Relaxed structures from a DFT study of NMe3 adsorbed on bare Ir(111)

They can include metastable forms and reference structures, such as a clean host or a free molecule. Learned potentials proposed many of the starting structures, and made any amorphous part.

A slab (C3H9Ir64N), relaxed in r2SCAN+rVV10 with the first 32 atoms held:
77
Lattice="10.8437 0 0 -5.4218 9.3909 0 0 0 28" pbc="T T F"
Ir 0 1.565 5
Ir 2.711 1.565 5
Ir 5.422 1.565 5
Ir 8.133 1.565 5
Ir -1.355 3.913 5
Ir 1.355 3.913 5
Ir 4.066 3.913 5
Ir 6.777 3.913 5
Ir -2.711 6.261 5
Ir 0 6.261 5
Ir 2.711 6.261 5
Ir 5.422 6.261 5
Ir -4.066 8.608 5
Ir -1.355 8.608 5
Ir 1.355 8.608 5
Ir 4.066 8.608 5
Ir 1.355 0.783 7.213
Ir 4.066 0.783 7.213
Ir 6.777 0.783 7.213
Ir 9.488 0.783 7.213
Ir 0 3.13 7.213
Ir 2.711 3.13 7.213
Ir 5.422 3.13 7.213
Ir 8.133 3.13 7.213
Ir -1.355 5.478 7.213
Ir 1.355 5.478 7.213
Ir 4.066 5.478 7.213
Ir 6.777 5.478 7.213
Ir -2.711 7.826 7.213
Ir 0 7.826 7.213
Ir 2.711 7.826 7.213
Ir 5.422 7.826 7.213
Ir -1.349 2.344 9.386
Ir 1.361 2.345 9.388
Ir 4.077 2.341 9.398
Ir 6.78 2.341 9.397
Ir -2.705 4.692 9.389
Ir 0.006 4.692 9.386
Ir 2.718 4.692 9.389
Ir 5.428 4.692 9.392
Ir -4.06 7.039 9.392
Ir -1.348 7.044 9.396
Ir 1.36 7.045 9.4
Ir 4.072 7.04 9.392
Ir -5.416 9.386 9.389
Ir -2.7 9.385 9.397
Ir 0.006 9.387 9.394
Ir 2.711 9.386 9.4
Ir 0.004 1.563 11.563
Ir 2.704 1.569 11.56
Ir 5.425 1.585 11.58
Ir 8.149 1.571 11.56
Ir -1.351 3.91 11.562
Ir 1.359 3.91 11.563
Ir 4.069 3.917 11.563
Ir 6.786 3.917 11.563
Ir 0.003 6.244 11.56
Ir 2.72 6.249 11.562
Ir -2.71 6.252 11.563
Ir 5.427 6.258 11.567
Ir -4.068 8.604 11.563
Ir -1.371 8.596 11.579
Ir 1.378 8.595 11.585
Ir 4.081 8.606 11.562
H 1.315 8.632 13.61
H 5.421 1.507 13.688
H -1.302 8.636 13.7
C 5.464 1.366 14.82
C -1.152 8.677 14.83
C 1.241 8.686 14.76
H 1.242 7.65 15.096
H 2.137 9.215 15.081
N 0.057 9.367 15.144
H 4.576 1.857 15.217
H 6.374 1.863 15.152
H -1.119 7.642 15.169
H -2.022 9.196 15.23

A slab (C3H9Ir64N), relaxed in rev-vdW-DF2 with the first 32 atoms held:
77
Lattice="10.9141 0 0 -5.4571 9.4519 0 0 0 28.182" pbc="T T F"
Ir 0 1.575 5.033
Ir 2.729 1.575 5.033
Ir 5.457 1.575 5.033
Ir 8.186 1.575 5.033
Ir -1.364 3.938 5.033
Ir 1.364 3.938 5.033
Ir 4.092 3.938 5.033
Ir 6.821 3.938 5.033
Ir -2.729 6.302 5.033
Ir 0 6.302 5.033
Ir 2.729 6.302 5.033
Ir 5.457 6.302 5.033
Ir -4.092 8.664 5.033
Ir -1.364 8.664 5.033
Ir 1.364 8.664 5.033
Ir 4.092 8.664 5.033
Ir 1.364 0.788 7.26
Ir 4.092 0.788 7.26
Ir 6.821 0.788 7.26
Ir 9.55 0.788 7.26
Ir 0 3.15 7.26
Ir 2.729 3.15 7.26
Ir 5.457 3.15 7.26
Ir 8.186 3.15 7.26
Ir -1.364 5.514 7.26
Ir 1.364 5.514 7.26
Ir 4.092 5.514 7.26
Ir 6.821 5.514 7.26
Ir -2.729 7.877 7.26
Ir 0 7.877 7.26
Ir 2.729 7.877 7.26
Ir 5.457 7.877 7.26
Ir -1.358 2.361 9.449
Ir 1.368 2.362 9.449
Ir -2.72 4.724 9.449
Ir 2.73 4.725 9.45
Ir 4.096 7.086 9.449
Ir -5.451 9.449 9.447
Ir 0.005 9.446 9.449
Ir 2.734 9.447 9.449
Ir 4.098 2.361 9.452
Ir 6.827 2.36 9.452
Ir 0.005 4.738 9.479
Ir 5.462 4.722 9.452
Ir -4.086 7.086 9.45
Ir -1.348 7.08 9.477
Ir 1.356 7.079 9.479
Ir -2.722 9.447 9.45
Ir 0.004 1.571 11.637
Ir 2.73 1.573 11.638
Ir 5.462 1.576 11.639
Ir 8.191 1.572 11.641
Ir -1.377 3.924 11.629
Ir 1.384 3.92 11.631
Ir 4.099 3.935 11.642
Ir 6.823 3.934 11.639
Ir -2.746 6.292 11.632
Ir 2.755 6.293 11.63
Ir 5.461 6.301 11.638
Ir -4.092 8.664 11.637
Ir -1.364 8.684 11.631
Ir 1.371 8.682 11.629
Ir 4.098 8.663 11.637
Ir 0.006 6.298 11.78
N 0.003 6.3 14.061
H -0.941 4.405 14.243
H 2.116 6.428 14.247
H -2.1 6.539 14.249
H 1.262 8.001 14.249
H -1.165 8.065 14.243
H 0.847 4.359 14.253
C -0.035 4.916 14.601
C -1.177 7.024 14.599
C 1.22 6.96 14.601
H -0.04 4.956 15.705
H 1.185 6.94 15.705
H -1.142 7.008 15.704

A slab (C3H9Ir64N), relaxed in vdW-DF2 with the first 32 atoms held:
77
Lattice="11.2731 0 0 -5.6365 9.7628 0 0 0 29.1088" pbc="T T F"
Ir 0 1.627 5.198
Ir 2.818 1.627 5.198
Ir 5.637 1.627 5.198
Ir 8.455 1.627 5.198
Ir -1.409 4.068 5.198
Ir 1.409 4.068 5.198
Ir 4.227 4.068 5.198
Ir 7.045 4.068 5.198
Ir -2.818 6.509 5.198
Ir 0 6.509 5.198
Ir 2.818 6.509 5.198
Ir 5.637 6.509 5.198
Ir -4.227 8.949 5.198
Ir -1.409 8.949 5.198
Ir 1.409 8.949 5.198
Ir 4.227 8.949 5.198
Ir 1.409 0.814 7.499
Ir 4.227 0.814 7.499
Ir 7.045 0.814 7.499
Ir 9.864 0.814 7.499
Ir 0 3.254 7.499
Ir 2.818 3.254 7.499
Ir 5.637 3.254 7.499
Ir 8.455 3.254 7.499
Ir -1.409 5.695 7.499
Ir 1.409 5.695 7.499
Ir 4.227 5.695 7.499
Ir 7.045 5.695 7.499
Ir -2.818 8.136 7.499
Ir 0 8.136 7.499
Ir 2.818 8.136 7.499
Ir 5.637 8.136 7.499
Ir -1.405 2.441 9.754
Ir 1.409 2.442 9.754
Ir 4.23 2.441 9.757
Ir 7.047 2.44 9.757
Ir -2.812 4.883 9.754
Ir 0.002 4.898 9.793
Ir 2.815 4.883 9.754
Ir 5.638 4.879 9.757
Ir -4.223 7.321 9.755
Ir -1.395 7.314 9.789
Ir 1.395 7.312 9.792
Ir 4.227 7.321 9.754
Ir -5.634 9.762 9.752
Ir -2.816 9.76 9.755
Ir 0.002 9.757 9.754
Ir 2.82 9.759 9.753
Ir 0.002 1.625 12.018
Ir 2.818 1.626 12.02
Ir 5.64 1.629 12.02
Ir 8.459 1.624 12.023
Ir 1.431 4.045 12.011
Ir -1.428 4.052 12.007
Ir 4.232 4.065 12.023
Ir 7.045 4.064 12.02
Ir -2.842 6.499 12.012
Ir 2.849 6.5 12.009
Ir 5.638 6.51 12.02
Ir -4.228 8.95 12.019
Ir 4.231 8.949 12.018
Ir -1.412 8.976 12.01
Ir 1.414 8.972 12.009
Ir 0.006 6.505 12.189
N 0.001 6.506 14.625
H 0.767 4.527 14.814
H -1.004 4.635 14.8
H 2.124 6.57 14.803
H -2.096 6.832 14.814
H 1.333 8.158 14.814
H -1.116 8.312 14.802
C -0.089 5.104 15.16
C 1.26 7.129 15.161
C -1.168 7.285 15.16
H -0.097 5.132 16.256
H 1.238 7.109 16.257
H -1.141 7.276 16.256
